Relaxed surfaces of W3Si (P4/nmm)

Miller indices refer to the conventional cell with roughly a = 3.2 Å, c = 11.8 Å. A slab's termination, or an adsorbate's site, needn't be the most stable one. Unless it was free, the lattice is the bulk crystal's, which may come from another functional.

A (001) slab (2 Si and 6 W atoms), relaxed in r2SCAN:
8
Lattice="3.1808 0 0 0 3.1808 0 0 0 25.1876" pbc="T T F"
Si 2.386 2.386 7.463
W 0.795 0.795 8.667
W 2.386 2.386 10.221
W 0.795 0.795 11.83
W 2.386 2.386 13.358
W 0.795 0.795 14.966
W 2.386 2.386 16.521
Si 0.795 0.795 17.725
